Relaxed structures: CaSc2Sn2

Hydrostatic pressure was applied to CaSc2Sn2. The atoms and the lattice relaxed at each pressure.

CaSc2Sn2 (P4mm), at 2 GPa, relaxed in PBEsol (VASP):
{"group": "P4mm", "cell": {"a": 4.837, "c": 6.841}, "sites": [["Ca", "1b", 0.5, 0.5, 0.4301], ["Sc", "2c", 0, 0.5, 0.0583], ["Sn", "1a", 0, 0, 0.3055], ["Sn", "1b", 0.5, 0.5, 0.8636]]}

CaSc2Sn2 (P4mm), at 4 GPa, relaxed in PBEsol (VASP):
{"group": "P4mm", "cell": {"a": 4.748, "c": 6.75}, "sites": [["Ca", "1b", 0.5, 0.5, 0.4275], ["Sc", "2c", 0, 0.5, 0.0584], ["Sn", "1a", 0, 0, 0.3154], ["Sn", "1b", 0.5, 0.5, 0.8561]]}

CaSc2Sn2 (P4mm), at 6 GPa, relaxed in PBEsol (VASP):
{"group": "P4mm", "cell": {"a": 4.668, "c": 6.684}, "sites": [["Ca", "1b", 0.5, 0.5, 0.4251], ["Sc", "2c", 0, 0.5, 0.0587], ["Sn", "1a", 0, 0, 0.3239], ["Sn", "1b", 0.5, 0.5, 0.8495]]}

CaSc2Sn2 (P4mm), at 8 GPa, relaxed in PBEsol (VASP):
{"group": "P4mm", "cell": {"a": 4.405, "c": 7.085}, "sites": [["Ca", "1b", 0.5, 0.5, 0.4281], ["Sc", "2c", 0, 0.5, 0.0632], ["Sn", "1a", 0, 0, 0.334], ["Sn", "1b", 0.5, 0.5, 0.8273]]}
